Relaxed point defects in MnCuAs (Pnma)

Each is one defect in a periodic cell, named by the atoms that it adds and removes. Nearby atoms may have rearranged, and its site needn't be the most stable one. Unless it was free, the lattice is the bulk crystal's, which may come from another functional.

One interstitial Be atom (As24BeCu24Mn24, net moment 0.7 μB), relaxed in r2SCAN with the lattice free:
73
Lattice="6.552 0.0302 7.1872 13.1551 0.0385 -0.0359 13.141 11.6812 14.547" pbc="T T T"
Mn 13.397 1.02 1.296
Mn 6.816 1.012 1.351
Mn 3.599 0.998 2.375
Mn 10.125 1.026 2.353
Cu 13.9 0.992 4.03
Cu 7.43 1.014 4.054
As 11.456 0.987 4.52
As 4.98 1.084 4.546
Mn 9.619 2.938 4.93
Mn 16.174 3.015 4.913
Mn 6.343 2.964 5.99
Mn 12.869 2.981 5.957
As 14.738 4.931 6.345
As 8.185 0.985 6.374
As 14.704 1.144 6.381
As 8.176 4.877 6.361
Cu 10.631 0.993 6.83
Cu 10.63 4.871 6.841
Cu 17.225 4.957 6.821
Cu 17.275 1.128 6.853
Cu 9.084 2.934 7.652
Cu 15.693 3.038 7.653
As 11.546 2.945 8.139
As 18.141 3.017 8.129
Mn 13.415 4.898 8.529
Mn 19.971 4.91 8.485
Mn 10.1 4.832 9.575
Mn 16.684 4.934 9.553
As 21.403 2.93 9.912
As 14.85 2.992 9.942
As 14.843 6.843 9.95
As 21.372 6.77 9.891
Cu 12.4 3.011 10.42
Cu 18.934 2.953 10.422
Cu 18.883 6.787 10.414
Cu 12.385 6.859 10.479
Cu 20.468 4.859 11.228
Cu 13.918 4.918 11.258
Cu 20.368 8.619 11.279
Cu 14.048 8.783 11.308
As 11.447 4.904 11.746
As 18.007 4.889 11.735
As 11.548 8.787 11.797
As 17.995 8.777 11.79
Be 22.51 9.142 11.77
Mn 22.68 6.732 12.045
Mn 16.178 6.838 12.131
Mn 12.891 6.835 13.197
Mn 19.42 6.817 13.171
As 14.743 8.8 13.634
As 21.253 8.856 13.602
Cu 23.704 8.908 13.984
Cu 17.212 8.795 14.088
Cu 15.659 6.827 14.842
Cu 22.217 6.918 14.822
Cu 22.251 10.827 14.942
Cu 15.679 10.687 15.065
As 24.662 6.92 15.306
As 18.125 6.814 15.354
As 24.71 10.755 15.419
As 18.14 10.709 15.475
Mn 19.952 8.802 15.805
Mn 26.535 8.801 15.752
Mn 16.758 8.622 16.748
Mn 23.244 8.827 16.777
As 21.431 10.771 17.23
As 28.061 10.665 17.36
Cu 25.575 10.732 17.713
Cu 18.989 10.789 17.78
Mn 22.737 10.765 19.435
Mn 29.296 11.354 19.479
Mn 19.475 10.772 20.489
Mn 26.013 10.83 20.477
